Relaxed crystal structures

Mn9Pt8B2 (Cmmm), relaxed in r2SCAN:
{"group": "Cmmm", "cell": {"a": 2.86, "b": 62.805, "c": 2.87}, "sites": [["Mn", "2c", 0.5, 0, 0.5], ["Mn", "4j", 0.5, 0.0576, 0.5], ["Mn", "4j", 0.5, 0.1153, 0.5], ["Mn", "4j", 0.5, 0.173, 0.5], ["Mn", "4j", 0.5, 0.2307, 0.5], ["Pt", "4i", 0, 0.0288, 0], ["Pt", "4i", 0, 0.0864, 0], ["Pt", "4i", 0, 0.1439, 0], ["Pt", "4i", 0, 0.2015, 0], ["B", "4i", 0, 0.2424, 0]]}
